Relaxed surfaces of SiNaSr4S4 (P-42m)

Miller indices refer to the conventional cell with roughly a = 6.0 Å, c = 30.2 Å. A slab's termination, or an adsorbate's site, needn't be the most stable one. Unless it was free, the lattice is the bulk crystal's, which may come from another functional.

A (001) slab (4 Na, 16 S, 4 Si and 16 Sr atoms), relaxed in r2SCAN with the first 24 atoms held:
40
Lattice="6.0303 0 0 0 6.0303 0 0 0 42.5205" pbc="T T F"
Sr 1.435 1.435 13.653
S 4.447 1.583 13.692
S 1.583 4.447 13.692
Sr 4.595 4.595 13.653
S 1.485 1.485 16.67
Sr 4.502 1.528 16.682
Sr 1.528 4.502 16.682
S 4.546 4.546 16.67
Sr 1.502 1.502 19.7
S 4.516 1.514 19.704
S 1.514 4.516 19.704
Sr 4.529 4.529 19.7
S 1.506 1.506 22.724
Sr 4.521 1.509 22.726
Sr 1.509 4.521 22.726
S 4.524 4.524 22.724
Sr 1.509 1.509 25.748
S 4.524 1.506 25.749
S 1.506 4.524 25.749
Sr 4.521 4.521 25.748
S 1.514 1.514 28.77
Sr 4.529 1.502 28.774
Sr 1.502 4.529 28.774
S 4.516 4.516 28.77
Na 1.851 1.851 7.764
Na 4.179 4.179 7.764
Si 5.168 0.862 8.473
Si 0.862 5.168 8.473
Si 0.848 0.848 10.21
Si 5.182 5.182 10.21
Na 4.202 1.828 10.977
Na 1.828 4.202 10.977
Sr 1.509 1.509 31.805
S 4.524 1.506 31.795
S 1.506 4.524 31.795
Sr 4.521 4.521 31.805
S 1.508 1.508 34.818
Sr 4.523 1.507 34.758
Sr 1.507 4.523 34.758
S 4.522 4.522 34.818

A (100) slab (8 Na, 32 S, 8 Si and 32 Sr atoms), relaxed in r2SCAN:
80
Lattice="6.0303 0 0 0 29.7901 0 0 0 25.083" pbc="T T F"
Na 2.075 1.7 7.849
Na 3.955 28.09 7.849
S 1.688 4.423 7.977
S 4.61 7.349 8.041
S 1.546 10.385 8.005
S 4.534 13.385 8.011
S 1.497 16.405 8.011
S 4.484 19.405 8.005
S 1.42 22.441 8.041
S 4.343 25.368 7.977
Sr 1.59 7.378 8.057
Sr 4.56 10.372 8.077
Sr 1.518 13.392 8.069
Sr 4.512 16.399 8.069
Sr 1.47 19.418 8.077
Sr 4.44 22.412 8.057
Sr 4.692 4.364 8.184
Sr 1.338 25.426 8.184
Si 5.193 0.871 8.625
Si 0.837 28.919 8.625
Si 0.852 0.847 10.363
Si 5.178 28.943 10.363
Sr 1.47 4.323 10.956
S 1.507 7.345 11.018
Sr 4.524 7.357 11.046
Sr 1.514 10.369 11.015
S 4.528 10.372 11.039
S 1.51 13.386 11.033
Sr 4.525 13.387 11.02
Sr 1.505 16.403 11.02
S 4.52 16.404 11.033
S 1.502 19.418 11.039
Sr 4.516 19.421 11.015
Sr 1.506 22.433 11.046
S 4.523 22.446 11.018
Sr 4.561 25.467 10.956
S 4.477 4.357 11.117
S 1.554 25.433 11.117
Na 4.206 1.637 11.33
Na 1.825 28.153 11.33
Na 1.825 1.637 13.753
Na 4.206 28.153 13.753
S 1.554 4.357 13.966
Sr 1.506 7.357 14.037
S 1.502 10.372 14.044
S 4.528 19.418 14.044
Sr 4.524 22.433 14.037
S 4.477 25.433 13.966
Sr 4.561 4.323 14.127
S 4.523 7.345 14.065
Sr 4.516 10.369 14.068
Sr 1.505 13.387 14.063
S 4.52 13.386 14.05
S 1.51 16.404 14.05
Sr 4.525 16.403 14.063
Sr 1.514 19.421 14.068
S 1.507 22.446 14.065
Sr 1.47 25.467 14.127
Si 5.178 0.847 14.72
Si 0.852 28.943 14.72
Si 0.837 0.871 16.458
Si 5.193 28.919 16.458
Sr 1.338 4.364 16.899
Sr 4.692 25.426 16.899
S 1.42 7.349 17.042
Sr 4.44 7.378 17.026
Sr 1.47 10.372 17.006
Sr 4.512 13.392 17.014
Sr 1.518 16.399 17.014
Sr 4.56 19.418 17.006
Sr 1.59 22.412 17.026
S 4.61 22.441 17.042
S 4.343 4.423 17.106
S 4.484 10.385 17.078
S 1.497 13.385 17.072
S 4.534 16.405 17.072
S 1.546 19.405 17.078
S 1.688 25.368 17.106
Na 3.955 1.7 17.234
Na 2.075 28.09 17.234

A (201) slab (16 Na, 64 S, 16 Si and 64 Sr atoms), relaxed in r2SCAN with the first 68 atoms held:
160
Lattice="6.0303 0 0 0 59.8847 0 0 0 28.3642" pbc="T T F"
Si 0.857 57.904 11.743
Sr 1.528 6.242 11.901
S 4.546 6.226 11.943
S 1.485 36.173 11.897
Sr 4.502 36.181 11.942
Si 5.173 59.609 11.916
S 1.514 9.248 12.219
Sr 4.529 9.242 12.231
Sr 1.502 39.186 12.219
S 4.516 39.189 12.232
Sr 1.509 12.253 12.529
S 4.524 12.252 12.531
S 1.506 42.194 12.529
Sr 4.521 42.196 12.531
S 1.506 15.262 12.836
Sr 4.521 15.26 12.833
Sr 1.509 45.202 12.836
S 4.524 45.204 12.833
Sr 1.502 18.27 13.145
S 4.516 18.267 13.132
S 1.514 48.208 13.145
Sr 4.529 48.214 13.133
Sr 4.502 21.275 13.423
S 4.546 51.23 13.421
Si 5.173 57.732 13.449
S 1.485 21.283 13.467
Sr 1.528 51.213 13.463
Si 0.857 59.436 13.621
S 4.447 24.256 13.669
Na 4.204 26.975 13.7
Sr 4.595 54.236 13.676
Sr 1.435 24.279 13.82
S 1.583 54.183 13.819
Na 1.826 30.241 14.03
Na 1.826 56.853 14.334
Sr 1.435 2.93 14.544
S 1.583 32.911 14.545
Na 4.204 0.235 14.665
S 4.447 2.954 14.695
Si 0.857 27.658 14.743
Sr 4.595 32.858 14.688
S 1.485 5.927 14.897
Sr 4.502 5.935 14.942
Si 5.173 29.363 14.915
Sr 1.528 35.881 14.901
S 4.546 35.865 14.943
Sr 1.502 8.94 15.219
S 4.516 8.943 15.232
S 1.514 38.886 15.219
Sr 4.529 38.881 15.231
S 1.506 11.948 15.528
Sr 4.521 11.95 15.531
Sr 1.509 41.892 15.529
S 4.524 41.89 15.531
Sr 1.509 14.956 15.835
S 4.524 14.958 15.833
S 1.506 44.9 15.836
Sr 4.521 44.899 15.833
S 1.514 17.962 16.145
Sr 4.529 17.968 16.133
Sr 1.502 47.909 16.145
S 4.516 47.906 16.132
S 4.546 20.984 16.421
Si 5.173 27.486 16.449
Sr 4.502 50.914 16.422
Sr 1.528 20.967 16.463
S 1.485 50.922 16.467
Si 0.857 29.19 16.621
Na 3.191 27.763 7.908
Na 1.786 30.921 8.131
Si 0.305 28.268 8.421
S 1.57 33.587 8.603
S 4.587 3.702 8.652
Sr 1.573 3.816 8.669
Sr 4.58 33.469 8.805
S 1.541 6.666 8.909
Si 4.773 30.035 8.878
Sr 4.557 6.621 9.003
Sr 1.53 36.516 8.96
S 4.547 36.479 8.954
S 4.54 9.609 9.238
S 1.515 39.512 9.223
Sr 1.525 9.621 9.288
Sr 4.53 39.488 9.291
S 1.519 12.593 9.532
S 4.521 42.496 9.533
Sr 4.533 12.582 9.593
Sr 1.506 42.498 9.587
S 4.534 15.572 9.834
S 1.496 45.504 9.837
Sr 1.518 15.57 9.896
Sr 4.511 45.491 9.89
S 1.526 18.558 10.148
S 4.492 48.491 10.13
Sr 4.54 18.553 10.189
Sr 1.479 48.496 10.202
Si 4.836 28.041 10.321
S 4.562 21.545 10.406
Si 0.567 29.679 10.402
Sr 1.544 21.538 10.519
S 1.437 51.509 10.469
Sr 4.457 51.476 10.477
Sr 4.616 24.491 10.747
S 4.366 54.423 10.69
S 1.598 24.469 10.845
Na 4.017 57.127 10.824
Sr 1.362 54.462 10.902
Na 1.701 27.157 10.982
Na 2.192 0.538 11.263
S 1.646 3.253 11.516
Sr 1.437 33.187 11.538
Sr 4.664 3.191 11.578
S 4.444 33.19 11.73
Na 4.307 30.438 11.842
Na 4.307 56.657 16.523
S 4.444 53.904 16.634
S 1.646 23.957 16.848
Sr 4.664 24.019 16.786
Sr 1.437 53.907 16.826
Na 2.192 26.671 17.101
Na 1.701 0.053 17.382
S 1.598 2.74 17.519
Na 4.017 29.968 17.541
Sr 1.362 32.633 17.462
Sr 4.616 2.719 17.617
S 4.366 32.671 17.674
Sr 1.544 5.671 17.846
S 1.437 35.585 17.895
Sr 4.457 35.619 17.887
S 4.562 5.664 17.959
Si 0.567 57.416 17.962
Si 4.836 59.053 18.043
S 1.526 8.652 18.216
Sr 4.54 8.657 18.176
Sr 1.479 38.599 18.162
S 4.492 38.604 18.234
Sr 1.518 11.64 18.469
S 4.534 11.638 18.531
S 1.496 41.591 18.527
Sr 4.511 41.604 18.474
S 1.519 14.617 18.832
Sr 4.533 14.627 18.771
Sr 1.506 44.596 18.778
S 4.521 44.598 18.832
Sr 1.525 17.589 19.076
S 4.54 17.601 19.126
S 1.515 47.583 19.142
Sr 4.53 47.607 19.074
Sr 4.557 20.589 19.361
Sr 1.53 50.578 19.404
S 4.547 50.615 19.41
S 1.541 20.544 19.455
Si 4.773 57.06 19.486
Sr 4.58 53.626 19.56
Sr 1.573 23.393 19.696
S 4.587 23.508 19.713
S 1.57 53.507 19.761
Si 0.305 58.827 19.943
Na 1.786 56.173 20.233
Na 3.191 59.332 20.456

A (101) slab (8 Na, 32 S, 8 Si and 32 Sr atoms), relaxed in r2SCAN with the first 36 atoms held:
80
Lattice="6.0303 0 0 0 30.3943 0 0 0 28.6075" pbc="T T F"
S 1.514 9.26 11.92
Sr 4.529 9.254 11.932
Sr 4.595 24.688 11.9
S 1.583 24.62 12.037
Si 5.173 28.188 12.019
Si 0.857 29.868 12.359
Sr 1.509 12.221 12.525
S 4.524 12.219 12.527
Na 1.826 27.227 12.813
S 1.506 15.184 13.128
Sr 4.521 15.183 13.125
Na 4.204 0.05 13.464
Sr 1.435 2.744 13.61
Sr 1.502 18.147 13.732
S 4.516 18.146 13.719
S 4.447 2.753 13.763
S 1.485 5.692 14.257
Sr 4.502 5.695 14.303
Sr 4.502 21.11 14.305
S 1.485 21.114 14.35
S 4.447 24.052 14.844
Sr 1.502 8.658 14.875
S 4.516 8.659 14.888
Sr 1.435 24.061 14.997
Na 4.204 26.755 15.143
S 1.506 11.621 15.48
Sr 4.521 11.622 15.483
Na 1.826 29.973 15.795
Sr 1.509 14.584 16.082
S 4.524 14.586 16.08
Si 0.857 27.332 16.249
S 1.583 2.185 16.57
Si 5.173 29.011 16.589
Sr 4.595 2.117 16.708
S 1.514 17.545 16.687
Sr 4.529 17.552 16.676
S 4.585 4.11 7.828
Sr 1.572 4.227 7.86
S 1.55 7.036 8.38
Sr 4.566 6.98 8.463
Sr 1.527 9.937 9.039
S 4.542 9.932 8.992
S 1.519 12.872 9.58
Sr 4.534 12.855 9.638
Na 3.542 28.14 9.61
Na 2.126 0.753 10.127
Sr 1.518 15.804 10.235
S 4.533 15.813 10.174
Si 0.709 28.579 10.239
S 1.641 3.401 10.643
Sr 4.659 3.319 10.694
Si 5.162 30.297 10.731
S 1.525 18.762 10.786
Sr 4.539 18.755 10.822
Sr 1.557 6.332 11.328
S 4.559 21.736 11.326
S 4.574 6.299 11.351
Sr 1.54 21.709 11.45
Sr 1.54 5.096 17.157
S 4.559 5.069 17.281
Sr 1.557 20.473 17.279
S 4.574 20.507 17.256
S 1.525 8.044 17.822
Sr 4.539 8.05 17.786
Sr 4.659 23.486 17.913
Si 5.162 26.902 17.876
S 1.641 23.404 17.964
Sr 1.518 11.001 18.372
S 4.533 10.992 18.433
Si 0.709 28.62 18.369
Na 2.126 26.052 18.481
S 1.519 13.933 19.027
Sr 4.534 13.95 18.969
Na 3.542 29.06 18.998
Sr 1.527 16.868 19.569
S 4.542 16.873 19.616
Sr 4.566 19.825 20.144
S 1.55 19.769 20.227
Sr 1.572 22.578 20.748
S 4.585 22.695 20.78
